Relaxed surfaces of BaHgS2 (I4/mcm)

Miller indices refer to the conventional cell with roughly a = 7.8 Å, c = 7.1 Å. A slab's termination, or an adsorbate's site, needn't be the most stable one. Unless it was free, the lattice is the bulk crystal's, which may come from another functional.

A (001) slab (6 Ba, 6 Hg and 12 S atoms), relaxed in r2SCAN+rVV10:
24
Lattice="7.5299 0 0 0 7.5299 0 0 0 27.7286" pbc="T T F"
S 5.895 2.13 8.21
Hg 0 3.765 8.174
S 1.635 5.4 8.21
Ba 0 0 9.81
Ba 3.765 3.765 9.81
Hg 0 3.765 11.445
S 1.658 2.107 11.522
S 5.872 5.423 11.522
S 5.415 1.65 12.125
S 2.115 5.88 12.125
Hg 3.765 0 12.214
Ba 0 0 13.864
Ba 3.765 3.765 13.864
Hg 3.765 0 15.514
S 2.115 1.65 15.604
S 5.415 5.88 15.604
S 5.872 2.107 16.206
S 1.658 5.423 16.206
Hg 0 3.765 16.283
Ba 0 0 17.919
Ba 3.765 3.765 17.919
S 1.635 2.13 19.518
S 5.895 5.4 19.518
Hg 0 3.765 19.555
